Relaxed point defects in Bi3Zn2Ta3O14 (R-3m)

Each is one defect in a periodic cell, named by the atoms that it adds and removes. Nearby atoms may have rearranged, and its site needn't be the most stable one. Unless it was free, the lattice is the bulk crystal's, which may come from another functional.

Bi in place of one Ta atom (Bi13O56Ta11Zn8, charge -2), loosely relaxed in r2SCAN:
88
Lattice="0 8.6464 5.8194 7.488 -4.3232 5.8194 7.488 4.3232 -5.8194" pbc="T T T"
O 7.803 4.399 -4.034
Bi 7.864 2.238 -2.993
Zn 11.17 2.132 -2.836
Bi 9.295 5.552 -2.704
O 5.188 3.23 -1.932
O 9.613 3.162 -1.941
O 7.369 6.859 -1.801
O 7.488 2.777 -0.443
O 2.219 1.302 -0.177
O 8.881 5.185 -0.233
Zn 0.497 0.144 -0.125
Ta 5.627 3.111 -0.064
O 6.043 5.112 -0.079
Ta 1.889 3.171 -0.013
Zn 4.209 6.194 0.027
Ta 7.45 6.473 0.042
O 5.424 1.216 0.06
Ta 9.363 3.291 0.108
Ta 5.565 9.705 0.147
O 9.805 1.371 0.337
O 3.699 3.767 0.266
O 12.625 1.319 0.354
O 5.966 7.79 0.37
O 7.402 10.135 0.407
O 11.196 3.803 0.462
O 8.873 7.843 0.512
O 7.689 -0.041 1.714
O 1.46 3.146 1.837
O 9.647 10.216 1.779
O 11.181 -0.188 1.937
O 5.678 3.22 1.942
O 8.863 3.389 1.91
O 3.892 6.397 1.897
O 5.157 9.944 1.949
O 13.289 3.376 1.961
O 7.507 6.212 2.045
O 11.372 6.317 2.022
O 3.648 0.784 2.112
Bi 9.376 0.955 2.732
Bi 13.015 0.895 2.756
Zn 14.926 4.244 2.882
Zn 7.41 4.309 2.934
Bi 9.237 7.315 2.879
Bi 5.594 7.624 2.945
Bi 1.941 7.651 2.936
Zn 11.163 -2.15 2.973
Bi 11.482 4.203 2.955
Bi 3.882 4.325 2.957
Bi 13.228 7.352 3.015
Bi 5.542 1.218 3.084
O 9.469 -1.086 3.738
O 1.533 4.978 3.849
O 5.736 5.129 3.821
O 3.751 8.661 3.775
O 7.746 8.766 3.788
O 5.085 -1.142 3.944
O 13.255 5.246 3.9
O 11.2 9.002 3.866
O 11.478 1.993 3.956
O 7.335 2.611 4.043
O 8.959 5.302 3.97
O 3.967 2.316 4.198
O 1.808 7.271 5.186
O 5.814 7.311 5.181
O 7.413 -1.622 5.374
O 3.706 5.133 5.371
O 11.198 4.751 5.485
O 12.606 7.283 5.476
O 5.986 0.837 5.591
O 8.815 0.766 5.554
O 9.822 7.249 5.565
Ta 1.798 5.349 5.682
Ta 11.188 8.624 5.692
Zn 7.205 8.736 5.673
Ta 5.602 -1.136 5.76
Ta 9.396 5.325 5.825
Ta 5.663 5.418 5.839
Ta 7.548 2.134 5.863
Zn 4.304 2.098 6.016
Bi 3.776 8.358 5.981
O 8.925 3.451 6.196
O 5.945 3.507 6.305
O 7.52 5.734 6.362
O 5.105 6.022 7.506
O 7.345 1.851 7.827
O 9.586 5.556 7.847
Bi 7.609 6.523 8.608
O 7.532 4.401 9.611

Bi in place of one Ta atom (Bi13O56Ta11Zn8, charge -1, atomic moments summing to 0.9 μB), loosely relaxed in r2SCAN:
88
Lattice="0 8.6464 5.8194 7.488 -4.3232 5.8194 7.488 4.3232 -5.8194" pbc="T T T"
O 7.76 4.371 -3.993
Bi 7.836 2.21 -2.954
Zn 11.167 2.204 -2.839
Bi 9.305 5.51 -2.708
O 9.582 3.136 -1.926
O 5.187 3.193 -1.923
O 7.438 6.859 -1.838
O 7.484 2.79 -0.433
O 8.895 5.185 -0.292
Zn 0.521 0.117 -0.071
O 2.231 1.332 -0.081
Ta 5.634 3.165 -0.065
O 6.047 5.134 -0.101
Ta 9.307 9.657 -0.095
Ta 1.886 3.22 0.021
Zn 4.195 6.233 0.005
Ta 7.474 6.482 0.014
Ta 9.367 3.279 0.12
Ta 5.579 9.724 0.129
O 5.45 1.248 0.173
O 3.704 3.792 0.254
O 5.993 7.805 0.334
O 12.618 1.322 0.39
O 9.795 1.369 0.368
O 11.203 3.815 0.44
O 7.418 10.188 0.353
O 8.895 7.835 0.468
O 7.674 -0.079 1.765
O 9.618 10.152 1.815
O 11.178 -0.206 1.946
O 1.53 3.211 1.881
O 8.859 3.425 1.907
O 3.893 6.407 1.876
O 5.177 9.946 1.929
O 5.646 3.249 1.956
O 13.298 3.387 1.972
O 7.521 6.235 2.015
O 11.366 6.328 1.99
O 3.657 0.343 2.157
Bi 13.014 0.893 2.74
Bi 9.399 0.94 2.762
Zn 11.157 -2.152 2.94
Bi 11.477 4.217 2.941
Zn 7.407 4.327 2.939
Zn 14.943 4.273 2.881
Bi 9.249 7.324 2.903
Bi 1.906 7.587 2.944
Bi 5.613 7.597 2.912
Bi 5.59 1.189 3.04
Bi 3.886 4.344 2.967
Bi 13.205 7.359 3.005
O 3.748 8.728 3.75
O 9.464 -1.107 3.754
O 5.755 5.203 3.813
O 7.706 8.713 3.847
O 5.169 -1.186 3.946
O 11.452 1.995 3.94
O 1.501 5.147 3.852
O 13.249 5.269 3.877
O 11.199 9.046 3.879
O 7.308 2.6 4.008
O 8.968 5.318 3.954
O 3.932 2.228 4.108
O 5.662 7.353 5.209
O 1.98 7.312 5.288
O 7.436 -1.63 5.432
O 3.703 5.029 5.353
O 8.807 0.787 5.533
O 11.197 4.76 5.487
O 12.595 7.291 5.459
O 5.976 0.841 5.558
O 9.817 7.259 5.551
Ta 11.184 8.632 5.687
Zn 7.19 8.699 5.726
Ta 5.618 -1.141 5.771
Ta 7.519 2.15 5.84
Ta 9.395 5.333 5.82
Ta 5.643 5.396 5.854
Bi 3.804 8.463 5.89
Zn 4.242 2.037 5.961
O 8.89 3.47 6.189
O 5.925 3.499 6.271
O 7.496 5.786 6.309
O 5.051 6.016 7.484
O 7.331 1.873 7.803
O 9.561 5.557 7.829
Bi 7.634 6.507 8.633
O 7.576 4.324 9.678
